Relaxed structures: In0.3125Ga0.6875As0.75Sb0.25/In0.0625Al0.5Ga0.4375As0.375Sb0.625 on InP(001)

Each layer is strained to the substrate's lattice, and an alloy is one quasirandom cell.

Bulk In0.0625Al0.5Ga0.4375As0.375Sb0.625, strained in its (001) plane (8 Al, 6 As, 7 Ga, 1 In and 10 Sb atoms), relaxed in r2SCAN+rVV10:
32
Lattice="8.3226 0 0 0 8.3226 0 0 0 12.1447" pbc="T T T"
In 4.168 8.21 0.666
Ga 8.31 8.194 0.693
Al 4.267 4.289 0.788
Ga 8.248 4.272 0.801
Sb 2.086 4.227 2.29
As 6.25 4.261 2.274
Sb 6.319 8.277 2.346
Sb 2.002 8.253 2.365
Al 6.257 2.223 3.667
Ga 2.058 2.11 3.798
Ga 6.257 6.167 3.878
Ga 2.062 6.198 3.997
Sb 4.194 2.11 5.307
Sb 8.283 2.114 5.342
As 4.197 6.193 5.306
As 8.284 6.195 5.333
Al 4.182 8.191 6.733
Ga 8.302 8.202 6.756
Al 4.264 4.276 6.851
Al 8.215 4.281 6.855
Sb 2.066 4.217 8.318
As 6.252 4.25 8.333
Sb 2.079 8.237 8.347
Sb 6.244 8.265 8.355
Al 6.269 2.207 9.711
Al 2.055 2.095 9.832
Al 6.26 6.141 9.934
Ga 2.057 6.187 10.015
Sb 4.2 2.204 11.319
As 4.189 6.105 11.295
Sb 8.283 2.104 11.418
As 8.295 6.196 11.395

A superlattice of the two layers (10 Al, 27 As, 27 Ga, 11 In and 21 Sb atoms), relaxed in r2SCAN:
96
Lattice="8.3226 0 0 0 8.3226 0 0 0 35.9717" pbc="T T T"
Ga 4.089 4.223 0.634
Ga 4.199 8.231 0.592
Ga 0.083 4.264 0.724
In 8.262 8.223 0.695
As 2.211 8.313 2.005
As 2.116 4.174 2.092
Sb 6.213 4.253 2.185
As 6.082 8.214 2.159
In 2.138 2.029 3.641
In 2.213 6.289 3.621
In 6.195 1.958 3.747
Ga 6.079 6.355 3.724
As 0.031 1.886 5.209
Sb 8.245 6.389 5.153
As 4.139 2.043 5.346
As 4.215 6.297 5.303
In 8.312 4.062 6.6
Ga 4.176 4.177 6.587
Ga 4.163 0.006 6.776
Ga 0.006 0.053 6.837
As 2.1 0.011 8.183
As 6.231 0.022 8.203
Sb 2.181 4.166 8.234
Sb 6.144 4.151 8.258
Ga 2.132 1.97 9.668
Ga 6.201 1.978 9.695
Ga 2.117 6.366 9.651
Ga 6.215 6.353 9.672
As 0.01 2.091 10.974
As 0.02 6.237 10.961
As 4.161 1.998 11.099
As 4.149 6.323 11.086
Ga 0.067 4.171 12.294
Ga 4.104 4.153 12.345
Ga 4.159 0.005 12.565
In 8.317 8.315 12.565
As 2.07 4.128 13.716
Sb 6.264 4.214 13.834
As 2.183 0.032 13.999
As 6.133 8.262 14.032
In 2.157 6.147 15.366
Ga 6.168 6.277 15.431
In 2.069 2.177 15.497
In 6.251 2.048 15.565
As 4.251 6.099 16.923
Sb 8.249 6.24 17.004
As 4.149 2.215 17.082
As 0.007 2.106 17.157
In 4.129 8.269 18.378
Ga 0.026 0.057 18.511
Al 4.281 4.206 18.491
Ga 8.214 4.129 18.573
Sb 2.096 4.204 20.005
As 6.221 4.198 20.029
Sb 6.287 8.31 20.069
Sb 2.03 8.288 20.157
Al 6.227 2.204 21.454
Ga 2.089 2.139 21.576
Ga 6.256 6.161 21.572
Ga 2.06 6.181 21.709
As 4.2 6.187 23.014
As 8.28 6.189 23.035
Sb 4.193 2.114 23.101
Sb 8.288 2.115 23.074
Al 4.18 8.17 24.462
Ga 8.307 8.194 24.461
Al 4.266 4.296 24.59
Al 8.214 4.286 24.571
Sb 2.061 4.229 26.041
As 6.258 4.259 26.047
Sb 2.073 8.233 26.058
Sb 6.252 8.259 26.06
Al 6.271 2.209 27.401
Al 2.051 2.092 27.536
Al 6.263 6.143 27.638
Ga 2.05 6.199 27.732
Sb 4.207 2.197 29.004
As 4.193 6.119 28.988
Sb 8.274 2.105 29.113
As 8.286 6.196 29.094
In 4.204 8.214 30.515
Ga 8.279 8.192 30.525
Al 4.261 4.291 30.596
Ga 8.252 4.275 30.636
Sb 2.1 4.226 32.109
As 6.234 4.273 32.077
Sb 1.994 8.249 32.146
Sb 6.331 8.267 32.235
Al 6.253 2.263 33.479
Ga 2.056 2.085 33.582
Ga 6.244 6.12 33.745
Ga 2.075 6.221 33.79
Sb 4.181 2.089 35.082
Sb 8.291 2.199 35.118
As 8.32 6.122 35.126
As 4.16 6.207 35.148
